Relaxed structures from a DFT study of these cases:
- a Ga dangling bond (backed by three N) with Ge in place of the Ga near the interface of SiO2 on the polar faces of GaN
- a Ga dangling bond (backed by three N) near the interface of SiO2 on the polar faces of GaN

They can include metastable forms and reference structures, such as a clean host or a free molecule. Learned potentials proposed many of the starting structures, and made any amorphous part.

A periodic cell (Ga78GeH5N75O73Si33), relaxed in r2SCAN:
265
Lattice="11.4786 0 0 -0.4415 11.4701 0 0.483 -0.349 25.1699" pbc="T T T"
N 2.299 8.857 0.435
N 8.456 7.21 0.51
N 4.59 11.123 0.605
N 9.377 4.191 0.701
N 6.245 4.889 0.746
N 3.219 5.741 0.717
N 0.114 6.489 0.716
N 5.407 8.019 0.688
N 1.885 0.47 0.846
N 1.005 3.477 0.848
N 10.706 9.572 0.825
N 7.717 10.362 0.844
N 10.31 1.196 0.907
N 7.193 1.933 0.898
N 4.106 2.73 0.966
Ga 4.069 9.356 1.219
Ga 8.01 5.441 1.27
Ga 1.876 7.071 1.266
Ga 10.249 7.744 1.255
Ga 7.195 8.556 1.327
Ga 1.025 10.098 1.318
Ga 6.754 0.121 1.388
Ga 3.714 0.891 1.352
Ga 8.973 2.44 1.439
Ga 2.759 4.004 1.437
Ga 11.118 4.747 1.363
Ga 4.994 6.21 1.373
Ga 0.56 1.712 1.501
Ga 5.876 3.194 1.526
Ga 9.45 10.897 1.496
N 1.893 7.052 3.249
N 10.246 7.781 3.244
N 4.088 9.324 3.22
N 6.748 0.126 3.347
N 3.674 0.896 3.332
N 11.142 4.729 3.32
N 8.055 5.501 3.259
N 4.982 6.262 3.313
N 7.186 8.542 3.28
N 1.017 10.076 3.28
N 0.579 1.683 3.421
N 8.947 2.443 3.391
N 5.864 3.197 3.44
N 2.761 3.983 3.37
N 9.414 10.851 3.419
Ga 3.212 5.776 3.948
Ga 0.115 6.528 3.904
Ga 8.503 7.266 3.939
Ga 5.409 8.055 3.924
Ga 2.344 8.822 3.929
Ga 10.738 9.545 3.949
Ga 1.908 0.382 3.967
Ga 10.284 1.175 4.027
Ga 7.186 1.906 4.012
Ga 4.079 2.685 4.004
Ga 0.995 3.48 4
Ga 9.371 4.246 3.966
Ga 6.311 5.003 3.983
Ga 7.631 10.32 3.973
Ga 4.539 11.085 3.962
N 1.892 0.382 5.921
N 7.171 1.916 5.949
N 0.994 3.464 5.932
N 9.369 4.247 5.918
N 6.301 5.004 5.931
N 3.226 5.764 5.894
N 0.124 6.523 5.877
N 8.504 7.278 5.904
N 5.423 8.051 5.897
N 2.348 8.83 5.891
N 10.745 9.557 5.903
N 7.633 10.323 5.929
N 4.543 11.091 5.926
N 10.283 1.164 5.973
N 4.074 2.695 5.955
Ga 8.937 2.453 6.542
Ga 11.146 4.734 6.537
Ga 1.904 7.04 6.5
Ga 10.27 7.79 6.542
Ga 9.412 10.819 6.548
Ga 6.753 0.129 6.572
Ga 3.649 0.894 6.558
Ga 0.592 1.673 6.569
Ga 5.855 3.217 6.558
Ga 2.747 3.997 6.56
Ga 8.051 5.51 6.595
Ga 4.979 6.273 6.576
Ga 7.186 8.547 6.573
Ga 4.109 9.311 6.575
Ga 1.014 10.08 6.577
N 1.928 7.044 8.424
N 6.763 0.134 8.53
N 3.643 0.899 8.511
N 0.606 1.663 8.526
N 8.921 2.451 8.47
N 5.843 3.225 8.506
N 2.716 4.012 8.503
N 11.142 4.715 8.483
N 4.983 6.27 8.542
N 10.268 7.791 8.499
N 7.199 8.552 8.54
N 4.126 9.31 8.549
N 9.434 10.806 8.499
N 8.031 5.505 8.56
N 1.017 10.086 8.555
Ga 10.267 1.169 9.02
Ga 0.172 6.519 9.014
Ga 7.163 1.944 9.136
Ga 4.048 2.728 9.066
Ga 9.373 4.218 9.133
Ga 4.543 11.126 9.129
Ga 1.908 0.39 9.23
Ga 0.976 3.454 9.189
Ga 6.26 4.982 9.241
Ga 3.201 5.78 9.187
Ga 8.515 7.279 9.203
Ga 5.46 8.024 9.209
Ga 2.333 8.783 9.15
Ga 10.748 9.54 9.209
Ga 7.673 10.337 9.172
N 10.232 1.18 10.898
N 0.269 6.524 10.885
N 3.986 2.762 10.951
N 7.125 1.953 11.086
N 9.36 4.204 11.073
N 3.195 5.79 11.114
N 2.372 8.77 11.096
N 7.741 10.362 11.121
N 4.534 11.146 11.113
N 0.901 3.422 11.214
N 8.521 7.266 11.182
N 5.488 8.047 11.232
N 10.792 9.484 11.25
N 1.93 0.399 11.287
N 6.212 4.955 11.256
Ga 4.126 9.334 11.482
Ga 11.112 4.838 11.606
Ga 6.799 0.155 11.706
Ga 3.747 1.046 11.742
Ga 0.434 1.566 11.71
Ga 8.922 2.413 11.671
Ga 5.719 3.117 11.73
Ga 10.364 7.593 11.673
Ga 9.538 10.903 11.683
Ga 2.715 3.997 11.796
Ga 8.017 5.447 11.77
Ga 7.276 8.613 11.891
Ga 1.099 10.024 11.915
Ga 4.91 6.267 11.96
Ge 1.886 6.983 12.034
O 10.645 6.035 13.062
O 10.962 0.326 13.191
O 4.881 2.035 13.207
H 2.737 3.928 13.319
O 6.648 -0.169 13.448
O 8.936 1.986 13.435
O 8.188 5.301 13.56
O 7.407 8.929 13.687
O 1.458 9.778 13.667
O 4.81 6.357 13.788
Si 9.609 5.574 14.244
Si 9.823 0.923 14.258
Si 7.077 10.349 14.407
Si 4.96 2.416 14.811
O 8.502 11.112 14.75
O 6.06 3.63 14.866
O 3.144 8.059 14.872
Si 2.384 9.486 14.938
O 10.139 4.243 14.966
O 3.554 10.625 14.956
Si 3.924 6.661 15.107
O 3.511 2.904 15.335
O 2.809 5.475 15.303
O 9.628 6.825 15.272
O 10.576 1.673 15.476
O 5.432 1.19 15.741
O 0.98 3.488 15.68
O 6.107 10.231 15.716
Si 10.891 3.199 15.939
Si 2.49 4.015 15.925
O 7.368 5.844 16.023
Si 4.74 11.069 15.976
Si 6.777 4.315 16.154
O 1.545 9.552 16.307
Si 8.52 6.945 16.431
O 4.771 6.785 16.526
O 8.191 8.524 16.648
O 7.903 3.297 16.698
O 10.507 9.872 16.852
O 5.618 4.444 17.288
O 10.349 3.351 17.476
O 2.621 4.115 17.509
Si 0.498 9.585 17.509
Si 9.025 9.651 17.482
O 4.229 10.793 17.485
O 8.115 10.976 17.673
Si 5.265 5.936 17.843
O 9.115 6.47 17.86
Si 8.815 3.205 18.045
O 0.519 8.159 18.301
O 0.919 10.786 18.532
O 6.598 6.434 18.672
O 8.566 1.821 18.823
Si 2.746 4.864 18.916
O 4.061 5.82 18.91
Si 4.875 -0.187 19.016
Si 8.009 0.315 18.985
O 9.374 9.193 19.004
O 6.419 0.266 19.136
O 8.348 4.365 19.087
Si 8.131 5.975 19.054
O 1.456 5.795 19.206
O 3.989 1.15 19.272
Si 0.988 7.295 19.594
O 2.91 3.652 19.953
O 4.027 10.04 20.003
Si 1.198 -0.143 20.06
O 2.264 8.044 20.242
O 1.645 1.399 20.279
Si 3.127 2.093 20.282
O 8.149 11.079 20.332
O 8.593 6.627 20.45
Si 9.431 10.102 20.354
O 10.697 11.097 20.478
O 11.227 7.131 20.648
Si 2.872 9.373 20.94
O 1.685 10.466 21.059
Si 9.765 7.363 21.294
O 9.476 8.95 21.474
O 3.963 2.186 21.661
O 5.348 0.031 22.331
O 3.249 8.928 22.465
Si 4.834 1.472 22.8
O 9.658 6.751 22.816
O 5.732 8.959 23.407
O 4.92 4.466 23.506
O 11.062 4.591 23.539
O 1.124 7.647 23.504
O 6.051 2.233 23.567
O 9.778 2.228 23.616
O 8.363 4.414 23.631
O 2.327 5.04 23.559
O 1.119 1.188 23.726
O 6.973 6.562 23.653
O 7.789 -0.247 23.8
O 4.277 6.908 23.799
O 8.322 8.635 23.829
Si 2.292 8.701 23.776
Ga 5.601 10.699 23.78
O 9.913 10.651 23.823
O 3.698 1.036 23.946
Ga 0.762 5.898 23.925
Si 8.529 7.049 23.938
O 1.645 10.2 23.87
Si 9.791 3.767 24.045
Ga 6.604 4 23.965
Ga 10.855 0.893 24.102
Si 3.776 5.38 24.09
Si 5.735 7.558 24.087
Si 8.446 10.169 24.242
Si 2.312 0.279 24.254
H 7.647 1.552 25.042
H 1.499 3.074 24.995
H 11.133 9.343 24.978
H 4.668 2.404 25.121

A periodic cell (Ga78GeH5N75O73Si33, charge +2), relaxed in r2SCAN:
265
Lattice="11.4786 0 0 -0.4415 11.4701 0 0.483 -0.349 25.1699" pbc="T T T"
N 8.457 7.219 0.521
N 2.302 8.866 0.452
N 4.594 11.132 0.617
N 9.38 4.201 0.72
N 3.219 5.753 0.739
N 0.116 6.5 0.735
N 5.408 8.028 0.704
N 6.246 4.9 0.763
N 10.709 9.581 0.843
N 1.887 0.479 0.861
N 10.313 1.206 0.921
N 7.196 1.944 0.911
N 1.008 3.489 0.868
N 7.722 10.37 0.858
N 4.107 2.744 0.981
Ga 4.071 9.367 1.218
Ga 3.718 0.902 1.345
Ga 8.011 5.451 1.269
Ga 1.878 7.083 1.27
Ga 10.249 7.753 1.255
Ga 7.198 8.565 1.325
Ga 1.029 10.108 1.319
Ga 6.759 0.13 1.383
Ga 8.976 2.449 1.441
Ga 2.76 4.016 1.447
Ga 11.12 4.759 1.368
Ga 4.996 6.22 1.379
Ga 0.562 1.721 1.503
Ga 5.878 3.204 1.531
Ga 9.453 10.908 1.498
N 4.09 9.337 3.238
N 3.677 0.911 3.343
N 11.145 4.744 3.341
N 8.059 5.515 3.274
N 4.984 6.274 3.334
N 1.896 7.066 3.275
N 10.249 7.794 3.263
N 7.19 8.554 3.292
N 1.02 10.089 3.298
N 6.752 0.14 3.357
N 0.581 1.698 3.435
N 8.951 2.457 3.405
N 2.764 3.997 3.392
N 9.417 10.864 3.433
N 5.867 3.209 3.454
Ga 0.117 6.542 3.903
Ga 8.504 7.279 3.937
Ga 5.415 8.07 3.915
Ga 2.348 8.838 3.93
Ga 10.739 9.56 3.944
Ga 1.912 0.399 3.96
Ga 10.287 1.189 4.024
Ga 7.191 1.917 4.01
Ga 4.084 2.696 4
Ga 0.996 3.493 3.999
Ga 9.373 4.258 3.965
Ga 6.317 5.014 3.978
Ga 3.215 5.79 3.95
Ga 7.634 10.334 3.968
Ga 4.544 11.102 3.954
N 1.895 0.403 5.932
N 0.995 3.479 5.949
N 9.374 4.261 5.934
N 6.308 5.017 5.943
N 3.229 5.78 5.926
N 0.127 6.54 5.911
N 8.506 7.293 5.92
N 5.43 8.067 5.91
N 2.351 8.848 5.925
N 10.745 9.574 5.917
N 7.635 10.339 5.94
N 4.547 11.111 5.937
N 10.286 1.18 5.987
N 7.175 1.932 5.959
N 4.079 2.709 5.968
Ga 8.939 2.467 6.538
Ga 2.752 3.999 6.543
Ga 11.146 4.743 6.529
Ga 1.906 7.057 6.491
Ga 10.265 7.812 6.53
Ga 9.411 10.839 6.543
Ga 6.759 0.147 6.566
Ga 3.652 0.909 6.554
Ga 0.592 1.688 6.565
Ga 5.861 3.23 6.553
Ga 8.057 5.524 6.591
Ga 4.998 6.29 6.554
Ga 7.192 8.566 6.569
Ga 4.126 9.334 6.553
Ga 1.007 10.11 6.558
N 6.768 0.152 8.539
N 3.643 0.916 8.524
N 0.608 1.687 8.541
N 8.924 2.468 8.48
N 5.846 3.24 8.517
N 2.719 4.015 8.514
N 11.148 4.734 8.509
N 1.932 7.067 8.483
N 10.266 7.814 8.518
N 9.435 10.824 8.509
N 8.039 5.522 8.574
N 5.003 6.287 8.553
N 7.2 8.569 8.554
N 4.144 9.335 8.563
N 1.009 10.122 8.571
Ga 10.268 1.187 9.02
Ga 0.135 6.534 8.951
Ga 2.355 8.866 9.044
Ga 7.168 1.959 9.136
Ga 4.061 2.733 9.07
Ga 9.37 4.227 9.134
Ga 3.248 5.758 9.08
Ga 4.554 11.159 9.129
Ga 1.909 0.428 9.238
Ga 0.976 3.466 9.195
Ga 6.279 4.987 9.238
Ga 8.509 7.297 9.203
Ga 5.471 8.044 9.213
Ga 10.738 9.567 9.212
Ga 7.674 10.357 9.173
N 10.233 1.202 10.902
N 0.276 6.57 10.909
N 3.98 2.792 10.961
N 7.121 1.971 11.095
N 9.374 4.226 11.082
N 3.215 5.816 11.141
N 2.383 8.814 11.122
N 7.738 10.378 11.127
N 4.522 11.169 11.117
N 0.904 3.448 11.243
N 8.528 7.277 11.187
N 1.932 0.424 11.318
N 6.212 4.968 11.263
Ge 1.951 7.066 11.328
N 5.49 8.058 11.255
N 10.785 9.499 11.27
Ga 4.189 9.379 11.542
Ga 6.805 0.177 11.727
Ga 0.417 1.577 11.742
Ga 8.919 2.426 11.679
Ga 11.102 4.822 11.665
Ga 10.325 7.645 11.746
Ga 9.518 10.932 11.694
Ga 3.756 1.07 11.777
Ga 5.722 3.129 11.752
Ga 2.706 3.958 11.837
Ga 8.023 5.459 11.771
Ga 7.293 8.634 11.905
Ga 4.992 6.293 12.015
Ga 1.031 10.104 11.976
O 10.687 6.093 13.066
O 10.968 0.339 13.194
O 4.872 2.021 13.2
H 2.782 4.045 13.349
O 8.911 1.962 13.428
O 6.158 11.21 13.434
O 8.23 5.315 13.547
O 7.418 8.887 13.7
O 1.397 9.68 13.671
O 4.828 6.286 13.81
Si 9.806 0.917 14.267
Si 9.638 5.586 14.258
Si 7.063 10.307 14.421
O 3.08 7.963 14.696
O 8.488 11.091 14.711
Si 4.957 2.396 14.819
O 6.062 3.605 14.845
O 10.198 4.23 14.897
Si 2.365 9.409 14.929
O 3.549 10.531 14.929
Si 3.904 6.618 15.105
O 3.506 2.887 15.323
O 2.786 5.437 15.28
O 9.652 6.819 15.289
O 10.547 1.667 15.481
O 5.406 1.139 15.707
O 0.984 3.439 15.679
O 6.093 10.197 15.722
Si 10.889 3.191 15.937
Si 2.483 3.983 15.943
O 7.357 5.863 15.978
Si 4.713 11.022 15.975
Si 6.766 4.333 16.13
O 1.571 9.436 16.311
Si 8.512 6.949 16.429
O 4.718 6.813 16.519
O 8.202 8.532 16.619
O 7.896 3.325 16.673
O 10.537 9.837 16.833
O 5.586 4.473 17.234
O 10.328 3.381 17.454
O 2.615 4.113 17.515
Si 0.514 9.533 17.518
Si 9.051 9.644 17.468
O 4.183 10.769 17.473
O 8.16 10.984 17.635
Si 5.241 5.952 17.835
O 9.094 6.464 17.852
Si 8.794 3.217 18.033
O 0.513 8.116 18.313
O 0.95 10.746 18.515
O 6.583 6.444 18.644
O 8.546 1.823 18.783
Si 8.02 0.305 18.947
Si 2.743 4.851 18.934
O 4.047 5.823 18.903
Si 4.877 -0.216 19.009
O 9.379 9.18 18.988
O 6.43 0.213 19.068
O 8.317 4.367 19.077
Si 8.11 5.979 19.053
O 1.448 5.767 19.235
O 4.019 1.135 19.282
Si 0.983 7.269 19.619
O 2.936 3.633 19.949
Si 1.213 -0.163 20.041
O 4.035 10.014 19.997
O 1.656 1.381 20.245
Si 3.139 2.073 20.282
O 2.26 8.026 20.255
Si 9.434 10.096 20.337
O 8.16 11.083 20.299
O 8.575 6.63 20.445
O 10.709 11.078 20.447
O 11.216 7.118 20.663
Si 2.875 9.358 20.941
O 1.695 10.459 21.054
Si 9.75 7.362 21.294
O 9.463 8.951 21.465
O 3.946 2.174 21.676
O 5.354 0.039 22.331
O 3.25 8.927 22.471
Si 4.835 1.475 22.809
O 9.644 6.751 22.817
O 5.73 8.965 23.424
O 4.916 4.47 23.529
O 1.12 7.656 23.524
O 6.05 2.24 23.58
O 9.772 2.234 23.642
O 11.062 4.599 23.56
O 2.323 5.042 23.585
O 1.125 1.202 23.747
O 8.364 4.428 23.658
O 6.968 6.565 23.669
O 7.794 -0.237 23.82
O 4.271 6.916 23.819
O 8.321 8.64 23.843
Si 2.293 8.707 23.779
Ga 5.608 10.707 23.776
O 9.922 10.655 23.842
Ga 0.762 5.908 23.931
Si 8.524 7.052 23.942
O 1.647 10.206 23.886
O 3.712 1.032 23.968
Ga 6.604 4.006 23.968
Ga 10.859 0.9 24.105
Si 9.792 3.775 24.059
Si 3.774 5.387 24.105
Si 5.732 7.563 24.097
Si 8.451 10.175 24.25
Si 2.317 0.286 24.264
H 1.503 3.089 25.013
H 11.136 9.353 24.995
H 7.65 1.565 25.054
H 4.668 2.423 25.135

A periodic cell (Ga78GeH5N75O73Si33, charge +4), relaxed in r2SCAN:
265
Lattice="11.4786 0 0 -0.4415 11.4701 0 0.483 -0.349 25.1699" pbc="T T T"
N 2.303 8.861 0.436
N 8.456 7.222 0.516
N 4.594 11.129 0.615
N 9.38 4.202 0.709
N 6.25 4.906 0.749
N 3.225 5.749 0.727
N 0.116 6.497 0.716
N 5.406 8.028 0.69
N 10.707 9.577 0.836
N 1.888 0.475 0.851
N 10.313 1.202 0.908
N 7.195 1.945 0.896
N 1.008 3.486 0.86
N 7.72 10.37 0.852
N 4.103 2.737 0.959
Ga 4.067 9.362 1.217
Ga 3.714 0.897 1.349
Ga 8.019 5.456 1.271
Ga 1.874 7.08 1.261
Ga 10.25 7.75 1.25
Ga 7.197 8.565 1.322
Ga 1.026 10.104 1.316
Ga 6.761 0.131 1.385
Ga 8.979 2.451 1.431
Ga 2.758 4.013 1.443
Ga 11.121 4.76 1.362
Ga 4.996 6.227 1.379
Ga 0.561 1.719 1.496
Ga 5.875 3.206 1.513
Ga 9.452 10.907 1.494
N 4.091 9.332 3.229
N 6.753 0.136 3.35
N 3.679 0.906 3.336
N 11.15 4.741 3.331
N 8.062 5.51 3.267
N 4.988 6.27 3.325
N 1.9 7.061 3.262
N 10.253 7.789 3.255
N 7.191 8.55 3.285
N 1.023 10.085 3.289
N 0.584 1.694 3.426
N 8.954 2.453 3.392
N 5.869 3.206 3.434
N 2.769 3.993 3.382
N 9.419 10.86 3.425
Ga 0.124 6.536 3.911
Ga 8.511 7.274 3.944
Ga 5.42 8.064 3.925
Ga 2.351 8.829 3.936
Ga 10.745 9.552 3.949
Ga 1.915 0.391 3.968
Ga 10.292 1.181 4.03
Ga 7.195 1.912 4.011
Ga 4.09 2.689 4.006
Ga 1.001 3.485 4.004
Ga 9.381 4.252 3.97
Ga 6.321 5.006 3.984
Ga 3.219 5.784 3.957
Ga 7.639 10.326 3.975
Ga 4.548 11.093 3.961
N 1.897 0.398 5.928
N 0.999 3.476 5.944
N 9.378 4.258 5.928
N 6.311 5.012 5.937
N 3.232 5.776 5.919
N 0.131 6.536 5.902
N 8.509 7.29 5.915
N 5.432 8.062 5.905
N 2.352 8.844 5.917
N 10.748 9.571 5.912
N 7.637 10.335 5.935
N 4.549 11.106 5.931
N 10.289 1.177 5.981
N 7.177 1.929 5.95
N 4.082 2.705 5.961
Ga 8.939 2.466 6.549
Ga 11.149 4.743 6.542
Ga 1.908 7.055 6.504
Ga 10.268 7.81 6.543
Ga 6.758 0.145 6.577
Ga 3.652 0.907 6.567
Ga 0.594 1.687 6.579
Ga 5.862 3.228 6.566
Ga 2.753 3.998 6.557
Ga 8.058 5.522 6.602
Ga 4.997 6.287 6.569
Ga 7.191 8.563 6.582
Ga 4.125 9.331 6.566
Ga 1.008 10.106 6.574
Ga 9.411 10.837 6.556
N 6.769 0.147 8.536
N 3.644 0.912 8.523
N 0.611 1.684 8.542
N 8.925 2.464 8.479
N 5.849 3.236 8.516
N 2.721 4.012 8.516
N 11.152 4.732 8.509
N 1.936 7.063 8.479
N 10.271 7.809 8.516
N 9.438 10.82 8.508
N 8.042 5.517 8.571
N 5.006 6.283 8.554
N 7.202 8.564 8.553
N 4.146 9.331 8.557
N 1.013 10.117 8.573
Ga 10.271 1.182 9.033
Ga 0.142 6.531 8.969
Ga 7.17 1.953 9.15
Ga 4.064 2.728 9.084
Ga 9.376 4.223 9.147
Ga 3.249 5.755 9.098
Ga 2.36 8.86 9.063
Ga 4.555 11.152 9.142
Ga 0.979 3.461 9.213
Ga 8.515 7.291 9.213
Ga 5.472 8.041 9.227
Ga 10.741 9.561 9.228
Ga 7.678 10.352 9.184
Ga 1.912 0.423 9.255
Ga 6.283 4.981 9.252
N 10.234 1.198 10.908
N 0.283 6.568 10.918
N 3.982 2.789 10.969
N 7.121 1.966 11.099
N 9.378 4.222 11.086
N 3.217 5.812 11.146
N 2.391 8.81 11.128
N 7.741 10.373 11.13
N 4.523 11.167 11.117
N 0.905 3.443 11.249
N 8.533 7.271 11.185
N 1.933 0.421 11.321
N 6.216 4.963 11.264
N 5.492 8.055 11.257
N 10.785 9.494 11.27
Ge 1.956 7.065 11.352
Ga 4.197 9.38 11.571
Ga 6.806 0.173 11.739
Ga 8.92 2.423 11.691
Ga 11.105 4.82 11.682
Ga 9.518 10.928 11.707
Ga 3.759 1.067 11.791
Ga 0.415 1.571 11.76
Ga 5.723 3.124 11.768
Ga 2.707 3.953 11.849
Ga 8.026 5.456 11.782
Ga 10.327 7.639 11.764
Ga 7.296 8.626 11.911
Ga 4.997 6.288 12.022
Ga 1.03 10.101 11.982
O 10.681 6.097 13.07
O 10.965 0.335 13.198
O 4.877 2.007 13.204
O 8.891 1.938 13.43
H 2.786 4.039 13.36
O 6.137 11.149 13.427
O 8.23 5.307 13.554
O 7.433 8.859 13.703
O 1.387 9.655 13.668
O 4.833 6.274 13.813
Si 9.795 0.904 14.276
Si 9.639 5.577 14.267
Si 7.062 10.274 14.426
O 3.072 7.944 14.688
O 8.479 11.073 14.707
Si 4.96 2.38 14.828
O 6.061 3.59 14.85
O 10.211 4.214 14.878
Si 2.358 9.389 14.927
O 3.543 10.511 14.922
Si 3.905 6.605 15.106
O 3.509 2.866 15.336
O 2.792 5.417 15.275
O 9.655 6.802 15.304
O 10.534 1.655 15.488
O 5.412 1.114 15.702
O 0.987 3.414 15.675
O 6.087 10.166 15.723
Si 10.889 3.18 15.935
Si 2.481 3.965 15.94
O 7.356 5.849 15.988
Si 4.71 10.998 15.965
Si 6.764 4.319 16.137
O 1.562 9.42 16.308
Si 8.509 6.937 16.437
O 4.716 6.804 16.52
O 8.19 8.521 16.615
O 7.895 3.311 16.678
O 10.52 9.829 16.829
O 5.582 4.463 17.241
O 10.331 3.385 17.449
O 2.6 4.121 17.515
Si 0.498 9.523 17.505
Si 9.034 9.634 17.464
O 4.179 10.751 17.468
O 8.14 10.972 17.633
Si 5.244 5.944 17.836
O 9.091 6.466 17.866
Si 8.801 3.212 18.033
O 0.501 8.113 18.313
O 0.934 10.732 18.51
O 6.579 6.434 18.656
O 8.561 1.816 18.786
Si 8.011 0.308 18.94
Si 2.736 4.864 18.927
O 4.044 5.826 18.904
Si 4.871 -0.202 18.987
O 9.363 9.17 18.987
O 6.416 0.242 19.064
O 8.32 4.358 19.081
Si 8.108 5.967 19.059
O 3.994 1.141 19.249
O 1.447 5.777 19.253
Si 0.973 7.277 19.619
O 2.925 3.639 19.943
Si 1.18 -0.164 20.022
O 4.035 10.053 20.019
O 1.611 1.389 20.2
Si 3.092 2.07 20.228
O 2.248 8.049 20.258
Si 9.408 10.088 20.332
O 8.135 11.076 20.297
O 8.572 6.61 20.461
O 10.688 11.066 20.453
O 11.217 7.132 20.676
Si 2.859 9.385 20.929
O 1.685 10.491 21.053
Si 9.744 7.365 21.288
O 9.434 8.948 21.469
O 3.87 2.128 21.652
O 5.471 0.099 22.316
O 3.246 8.972 22.474
Si 4.789 1.482 22.769
O 9.662 6.765 22.828
O 5.699 8.966 23.412
O 5.975 2.31 23.532
O 4.929 4.475 23.5
O 11.079 4.571 23.545
O 1.137 7.632 23.497
O 8.388 4.438 23.628
O 2.323 5.011 23.584
O 1.129 1.21 23.747
O 9.75 2.219 23.651
O 6.968 6.546 23.667
O 7.783 -0.232 23.827
O 4.287 6.89 23.784
O 8.273 8.638 23.842
Si 2.277 8.711 23.765
O 9.915 10.646 23.838
Ga 5.6 10.701 23.802
O 3.727 0.945 23.93
Ga 0.759 5.895 23.904
Si 8.53 7.054 23.935
O 1.589 10.188 23.892
Si 9.801 3.765 24.045
Ga 6.637 4.099 23.957
Ga 10.859 0.893 24.082
Si 3.764 5.378 24.1
Si 5.735 7.56 24.084
Si 8.444 10.172 24.242
Si 2.299 0.265 24.253
H 7.677 1.557 25.039
H 1.499 3.09 25.004
H 11.136 9.352 24.988
H 4.659 2.414 25.113
